Relaxed structures from a DFT study of the Σ5 (310)[001] symmetric tilt grain boundary in CsCl-type NiAl

They can include metastable forms and reference structures, such as a clean host or a free molecule. Learned potentials proposed many of the starting structures, and made any amorphous part.

One form of the boundary (NiAl), relaxed in r2SCAN:
{"group": "Pmma", "cell": {"a": 26.144, "b": 2.864, "c": 9.056}, "sites": [["Al", "2c", 0, 0, 0.5], ["Al", "2e", 0.25, 0, 0.4043], ["Al", "4i", 0.0363, 0, 0.1973], ["Al", "4i", 0.0688, 0, 0.9016], ["Al", "4i", 0.1026, 0, 0.6002], ["Al", "4i", 0.1385, 0, 0.2998], ["Al", "4i", 0.1791, 0, 0.9998], ["Al", "4i", 0.2012, 0, 0.7007], ["Ni", "2b", 0, 0.5, 0], ["Ni", "2f", 0.25, 0.5, 0.8884], ["Ni", "4j", 0.0327, 0.5, 0.7023], ["Ni", "4j", 0.0692, 0.5, 0.3992], ["Ni", "4j", 0.1072, 0.5, 0.0973], ["Ni", "4j", 0.1365, 0.5, 0.8047], ["Ni", "4j", 0.1731, 0.5, 0.4952], ["Ni", "4j", 0.2049, 0.5, 0.2053]]}

One form of the boundary (NiAl), relaxed in r2SCAN:
{"group": "Pnnm", "cell": {"a": 9.056, "b": 24.25, "c": 2.864}, "sites": [["Al", "2b", 0, 0, 0.5], ["Al", "4g", 0.003, 0.6869, 0], ["Al", "4g", 0.1002, 0.8904, 0.5], ["Al", "4g", 0.1013, 0.4255, 0], ["Al", "4g", 0.1813, 0.7716, 0.5], ["Al", "4g", 0.1993, 0.5378, 0], ["Al", "4g", 0.2025, 0.1523, 0.5], ["Ni", "2d", 0, 0.5, 0.5], ["Ni", "4g", 0.0071, 0.8199, 0], ["Ni", "4g", 0.0964, 0.6113, 0.5], ["Ni", "4g", 0.1043, 0.0751, 0], ["Ni", "4g", 0.1146, 0.2487, 0.5], ["Ni", "4g", 0.2017, 0.9634, 0], ["Ni", "4g", 0.2019, 0.351, 0.5]]}

One form of the boundary (30 Al and 30 Ni atoms), relaxed in r2SCAN:
60
Lattice="2.8638 0 0 0 9.056 0 0 0 27.9524" pbc="T T T"
Ni 2.148 7.534 0.316
Al 0.716 2.942 0.415
Ni 2.148 4.826 1.199
Al 0.716 0.254 1.332
Al 0.716 6.649 2.118
Ni 2.148 1.991 2.333
Al 0.716 3.898 2.978
Ni 2.148 8.437 3.172
Ni 2.148 5.698 3.847
Al 0.716 1.148 4.326
Ni 2.148 3.116 4.739
Al 0.716 7.447 4.87
Al 0.716 4.802 5.74
Ni 2.148 9.021 6.046
Al 2.148 2.397 7.02
Ni 0.716 6.955 7.185
Ni 0.716 0.634 8.006
Al 2.148 5.189 8.095
Ni 0.716 3.322 8.888
Al 2.148 7.912 8.874
Al 2.148 1.533 9.776
Ni 0.716 6.122 9.883
Al 2.148 4.269 10.725
Ni 0.716 8.794 10.697
Ni 0.716 2.432 11.575
Al 2.148 7.008 11.674
Al 2.148 0.628 12.513
Ni 0.716 5.194 12.562
Al 2.148 3.343 13.388
Ni 0.716 7.911 13.496
Ni 0.716 1.522 14.293
Al 2.148 6.114 14.391
Ni 0.716 4.23 15.176
Al 2.148 8.802 15.308
Al 2.148 2.407 16.094
Ni 0.716 7.065 16.309
Al 2.148 5.158 16.955
Ni 0.716 0.619 17.148
Ni 0.716 3.358 17.823
Al 2.148 7.908 18.302
Ni 0.716 5.94 18.715
Al 2.148 1.609 18.846
Al 2.148 4.254 19.717
Ni 0.716 0.035 20.023
Al 0.716 6.659 20.996
Ni 2.148 2.101 21.161
Ni 2.148 8.422 21.982
Al 0.716 3.867 22.071
Al 0.716 1.144 22.851
Ni 2.148 5.734 22.864
Al 0.716 7.523 23.753
Ni 2.148 2.934 23.859
Ni 2.148 0.262 24.673
Al 0.716 4.787 24.701
Ni 2.148 6.624 25.551
Al 0.716 2.048 25.65
Ni 2.148 3.862 26.538
Al 0.716 8.428 26.489
Al 0.716 5.713 27.365
Ni 2.148 1.145 27.472

One form of the boundary (56 Al and 56 Ni atoms), relaxed in r2SCAN:
112
Lattice="5.7275 0 0 0 9.056 0 0 0 26.1666" pbc="T T T"
Al 0.723 1.351 0.905
Al 3.585 1.35 0.893
Ni 2.157 5.89 0.862
Ni 5.014 5.899 0.856
Ni 5.011 3.136 1.834
Ni 2.161 3.166 1.805
Al 0.725 7.715 1.773
Al 3.582 7.72 1.761
Al 0.709 4.984 2.635
Ni 5.003 0.442 2.739
Ni 2.171 0.457 2.749
Al 3.6 5.004 2.674
Ni 2.158 6.756 3.523
Ni 5.015 6.796 3.531
Al 0.745 2.281 3.67
Al 3.561 2.261 3.673
Ni 2.156 4.14 4.357
Ni 5.014 4.109 4.389
Al 3.551 8.48 4.536
Al 0.755 8.598 4.471
Al 0.723 5.955 5.34
Ni 2.157 1.429 5.579
Ni 3.571 5.957 5.643
Al 5.004 1.427 5.882
Al 2.176 3.952 6.686
Al 4.973 4.07 6.752
Ni 0.714 8.637 6.834
Ni 3.572 8.668 6.865
Al 2.166 6.789 7.549
Al 4.982 6.809 7.552
Ni 3.57 2.228 7.7
Ni 0.713 2.268 7.691
Al 2.128 0.476 8.548
Ni 0.725 4.97 8.483
Ni 3.556 4.985 8.473
Al 5.019 0.456 8.588
Al 5.002 3.187 9.45
Ni 0.717 7.664 9.389
Ni 3.567 7.694 9.417
Al 2.145 3.192 9.461
Al 2.143 5.878 10.329
Al 5.005 5.879 10.317
Ni 0.713 1.371 10.366
Ni 3.571 1.362 10.36
Al 2.137 8.585 11.233
Al 5.01 8.582 11.233
Ni 0.707 4.084 11.281
Ni 3.577 4.087 11.282
Al 2.145 2.264 12.153
Al 5.003 2.264 12.153
Ni 0.708 6.792 12.153
Ni 3.576 6.792 12.153
Ni 0.707 0.444 13.025
Ni 3.577 0.441 13.023
Al 2.137 4.999 13.073
Al 5.01 5.002 13.073
Ni 0.713 3.157 13.94
Ni 3.571 3.166 13.945
Al 2.143 7.706 13.976
Al 5.005 7.705 13.989
Al 2.145 1.336 14.844
Al 5.002 1.341 14.856
Ni 0.717 5.92 14.917
Ni 3.567 5.89 14.889
Al 5.019 4.072 15.718
Al 2.128 4.052 15.757
Ni 0.725 8.614 15.823
Ni 3.556 8.599 15.832
Ni 0.713 2.26 16.615
Ni 3.57 2.3 16.606
Al 2.166 6.795 16.757
Al 4.982 6.775 16.753
Ni 3.572 4.916 17.441
Ni 0.714 4.947 17.472
Al 4.973 0.458 17.554
Al 2.176 0.576 17.62
Al 5.004 3.101 18.423
Ni 2.157 3.099 18.726
Ni 3.571 7.627 18.663
Al 0.723 7.629 18.966
Al 0.755 4.986 19.835
Al 3.551 5.104 19.769
Ni 2.156 0.388 19.948
Ni 5.014 0.419 19.917
Al 0.745 2.247 20.635
Al 3.561 2.267 20.632
Ni 2.158 6.828 20.783
Ni 5.015 6.788 20.774
Ni 2.171 4.071 21.556
Ni 5.003 4.086 21.566
Al 3.6 8.58 21.632
Al 0.709 8.6 21.671
Ni 2.161 1.362 22.5
Ni 5.011 1.392 22.472
Al 0.725 5.869 22.533
Al 3.582 5.864 22.545
Al 0.723 3.177 23.4
Al 3.585 3.178 23.413
Ni 2.157 7.694 23.444
Ni 5.014 7.685 23.449
Al 0.718 0.474 24.316
Al 3.59 0.471 24.316
Ni 2.15 4.969 24.365
Ni 5.021 4.972 24.364
Ni 2.151 2.264 25.236
Ni 5.02 2.264 25.236
Al 0.725 6.792 25.236
Al 3.582 6.792 25.236
Ni 2.15 8.615 26.107
Ni 5.021 8.612 26.108
Al 0.718 4.054 26.156
Al 3.59 4.057 26.156

The boundary's supercell (84 Al and 84 Ni atoms), relaxed in r2SCAN:
168
Lattice="8.5913 0 0 0 9.056 0 0 0 26.1439" pbc="T T T"
Ni 0 0.004 0.446
Ni 2.864 0.004 0.446
Ni 5.728 0.004 0.446
Al 1.432 4.533 0.444
Al 4.296 4.533 0.444
Al 7.159 4.532 0.444
Ni 0 6.361 1.303
Ni 2.864 6.362 1.303
Ni 5.728 6.361 1.303
Al 1.432 1.791 1.393
Al 4.296 1.791 1.393
Al 7.159 1.791 1.393
Al 1.432 8.165 2.244
Al 4.296 8.165 2.244
Al 7.159 8.165 2.244
Ni 0 3.614 2.254
Ni 2.864 3.614 2.254
Ni 5.728 3.614 2.254
Al 1.432 5.433 3.13
Al 4.296 5.433 3.13
Al 7.159 5.433 3.13
Ni 0 0.879 3.248
Ni 2.864 0.879 3.248
Ni 5.728 0.879 3.248
Ni 0 7.287 4.014
Ni 2.864 7.287 4.014
Ni 5.727 7.287 4.014
Al 1.432 2.714 4.067
Al 4.296 2.714 4.067
Al 7.159 2.714 4.067
Ni 0 4.478 4.975
Ni 2.864 4.478 4.976
Ni 5.727 4.478 4.975
Al 1.432 9.048 5.133
Al 4.296 9.048 5.133
Al 7.159 9.048 5.133
Al 1.432 6.337 5.706
Al 4.296 6.337 5.706
Al 7.159 6.337 5.706
Ni 0 1.853 5.797
Ni 2.864 1.853 5.797
Ni 5.727 1.853 5.797
Al 1.432 3.648 6.98
Al 4.296 3.648 6.98
Al 7.159 3.648 6.98
Ni 0 8.029 6.982
Ni 2.864 8.029 6.982
Ni 5.727 8.029 6.982
Ni 0 1.845 8.16
Ni 2.864 1.845 8.16
Ni 5.727 1.845 8.16
Al 1.432 6.332 8.255
Al 4.296 6.331 8.255
Al 7.159 6.331 8.255
Al 1.432 9.042 8.831
Al 4.296 9.042 8.831
Al 7.159 9.042 8.831
Ni 0 4.472 8.985
Ni 2.864 4.472 8.985
Ni 5.727 4.472 8.985
Al 1.432 2.705 9.892
Al 4.296 2.706 9.892
Al 7.159 2.706 9.892
Ni 0 7.28 9.949
Ni 2.864 7.28 9.949
Ni 5.727 7.28 9.949
Ni 0 0.872 10.714
Ni 2.864 0.872 10.714
Ni 5.728 0.872 10.714
Al 1.432 5.425 10.831
Al 4.296 5.425 10.831
Al 7.159 5.425 10.831
Ni 0 3.604 11.705
Ni 2.864 3.604 11.705
Ni 5.727 3.604 11.705
Al 1.432 8.157 11.719
Al 4.296 8.157 11.719
Al 7.159 8.157 11.719
Al 1.432 1.783 12.569
Al 4.296 1.783 12.569
Al 7.159 1.783 12.569
Ni 0 6.353 12.659
Ni 2.864 6.353 12.659
Ni 5.727 6.353 12.659
Al 1.432 4.524 13.516
Al 4.296 4.523 13.516
Al 7.159 4.523 13.516
Ni 0 9.052 13.518
Ni 2.864 9.052 13.518
Ni 5.728 9.052 13.518
Ni 0 2.695 14.374
Ni 2.864 2.695 14.375
Ni 5.728 2.694 14.375
Al 1.432 7.265 14.465
Al 4.296 7.265 14.465
Al 7.159 7.265 14.465
Al 1.432 0.891 15.316
Al 4.296 0.891 15.316
Al 7.159 0.891 15.316
Ni 0 5.443 15.326
Ni 2.864 5.442 15.326
Ni 5.727 5.442 15.326
Al 1.432 3.623 16.202
Al 4.296 3.623 16.202
Al 7.159 3.623 16.201
Ni 0 8.177 16.32
Ni 2.864 8.177 16.32
Ni 5.728 8.177 16.32
Ni 0 1.769 17.086
Ni 2.864 1.769 17.086
Ni 5.728 1.769 17.086
Al 1.432 6.342 17.139
Al 4.296 6.342 17.139
Al 7.159 6.342 17.139
Ni 0 4.578 18.047
Ni 2.864 4.578 18.047
Ni 5.727 4.578 18.048
Al 1.432 0.008 18.205
Al 4.296 0.008 18.205
Al 7.159 0.008 18.205
Al 1.432 2.719 18.778
Al 4.296 2.719 18.778
Al 7.159 2.719 18.778
Ni 0 7.203 18.869
Ni 2.864 7.203 18.869
Ni 5.728 7.203 18.869
Ni 0 1.027 20.054
Ni 2.864 1.027 20.054
Ni 5.728 1.027 20.054
Al 1.432 5.408 20.052
Al 4.296 5.408 20.052
Al 7.159 5.408 20.052
Ni 0 7.211 21.232
Ni 2.864 7.211 21.232
Ni 5.728 7.211 21.232
Al 1.432 2.725 21.327
Al 4.296 2.725 21.327
Al 7.159 2.724 21.327
Al 1.432 0.014 21.903
Al 4.296 0.014 21.903
Al 7.159 0.014 21.903
Ni 0 4.584 22.057
Ni 2.864 4.584 22.057
Ni 5.728 4.584 22.057
Ni 0 1.776 23.021
Ni 2.864 1.776 23.021
Ni 5.727 1.776 23.021
Al 1.432 6.35 22.964
Al 4.296 6.35 22.964
Al 7.159 6.351 22.964
Ni 0 8.184 23.786
Ni 2.864 8.184 23.786
Ni 5.727 8.184 23.786
Al 1.432 3.631 23.903
Al 4.296 3.631 23.903
Al 7.159 3.631 23.903
Al 1.432 0.899 24.791
Al 4.296 0.899 24.791
Al 7.159 0.899 24.791
Ni 0 5.452 24.777
Ni 2.864 5.452 24.777
Ni 5.728 5.452 24.777
Al 1.432 7.273 25.641
Al 4.296 7.273 25.641
Al 7.159 7.273 25.641
Ni 0 2.703 25.731
Ni 2.864 2.703 25.731
Ni 5.728 2.703 25.731

The cleaved cell (28 Al and 28 Ni atoms, net moment 0.5 μB), relaxed in r2SCAN:
56
Lattice="2.8638 0 0 0 9.056 0 0 0 39.1439" pbc="T T F"
Ni 0.001 2.519 6.408
Al 1.433 0.783 7.172
Al 1.433 3.551 8.004
Ni 0.001 8.195 8.228
Al 1.433 6.347 8.879
Ni 0.001 1.782 9.072
Ni 0.001 4.52 9.768
Al 1.433 9.04 9.94
Al 1.433 2.735 10.794
Ni 0.001 7.195 10.793
Ni 0.001 0.914 11.72
Al 1.433 5.399 11.658
Ni 0.001 3.609 12.615
Al 1.433 8.123 12.597
Al 1.433 1.794 13.518
Ni 0.001 6.316 13.495
Al 1.433 4.516 14.416
Ni 0.001 9.024 14.401
Ni 0.001 2.694 15.314
Al 1.433 7.23 15.331
Al 1.433 0.861 16.208
Ni 0.001 5.422 16.229
Al 1.433 3.613 17.119
Ni 0.001 8.139 17.189
Ni 0.001 1.746 17.972
Al 1.433 6.319 18.039
Ni 0.001 4.553 18.964
Al 1.433 9.032 19.079
Al 1.433 2.678 19.677
Ni 0.001 7.179 19.774
Ni 0.001 0.974 20.942
Al 1.433 5.374 20.958
Ni 0.001 7.176 22.134
Al 1.433 2.679 22.224
Al 1.433 9.036 22.809
Ni 0.001 4.544 22.957
Ni 0.001 1.747 23.925
Al 1.433 6.316 23.865
Ni 0.001 8.153 24.701
Al 1.433 3.595 24.801
Al 1.433 0.867 25.69
Ni 0.001 5.407 25.672
Al 1.433 7.235 26.539
Ni 0.001 2.666 26.628
Al 1.433 4.498 27.489
Ni 0.001 9.019 27.473
Ni 0.001 6.345 28.329
Al 1.433 1.754 28.442
Ni 0.001 3.569 29.289
Al 1.433 8.15 29.333
Al 1.433 5.433 30.128
Ni 0.001 0.889 30.219
Ni 0.001 7.23 31.076
Al 1.433 2.648 31.186
Ni 0.001 4.51 31.848
Al 1.433 6.215 32.736

The cleaved cell (28 Al and 28 Ni atoms, net moment 0.5 μB), relaxed in r2SCAN:
56
Lattice="2.8638 0 0 0 9.056 0 0 0 39.1439" pbc="T T F"
Al 1.433 8.83 6.793
Ni 0.001 4.583 6.932
Al 1.433 2.733 7.538
Ni 0.001 7.138 7.686
Ni 0.001 0.884 8.413
Al 1.433 5.377 8.627
Ni 0.001 3.507 9.501
Al 1.433 8.084 9.453
Al 1.433 1.694 10.307
Ni 0.001 6.288 10.438
Al 1.433 4.44 11.275
Ni 0.001 8.96 11.289
Ni 0.001 2.6 12.134
Al 1.433 7.181 12.227
Al 1.433 0.806 13.071
Ni 0.001 5.355 13.084
Al 1.433 3.541 13.959
Ni 0.001 8.095 14.068
Ni 0.001 1.695 14.823
Al 1.433 6.257 14.899
Ni 0.001 4.489 15.801
Al 1.433 8.987 15.958
Al 1.433 2.622 16.532
Ni 0.001 7.125 16.623
Ni 0.001 0.925 17.826
Al 1.433 5.325 17.799
Ni 0.001 7.131 18.985
Al 1.433 2.632 19.079
Al 1.433 8.985 19.682
Ni 0.001 4.506 19.795
Al 1.433 6.271 20.721
Ni 0.001 1.701 20.784
Al 1.433 3.564 21.64
Ni 0.001 8.092 21.57
Al 1.433 0.813 22.55
Ni 0.001 5.372 22.531
Ni 0.001 2.644 23.445
Al 1.433 7.181 23.428
Al 1.433 4.466 24.345
Ni 0.001 8.976 24.357
Al 1.433 1.745 25.241
Ni 0.001 6.265 25.264
Ni 0.001 3.559 26.147
Al 1.433 8.072 26.161
Ni 0.001 0.863 27.039
Al 1.433 5.348 27.101
Al 1.433 2.682 27.966
Ni 0.001 7.144 27.966
Al 1.433 8.988 28.819
Ni 0.001 4.467 28.99
Ni 0.001 1.73 29.688
Al 1.433 6.295 29.878
Ni 0.001 8.142 30.532
Al 1.433 3.499 30.756
Al 1.433 0.731 31.588
Ni 0.001 2.468 32.351
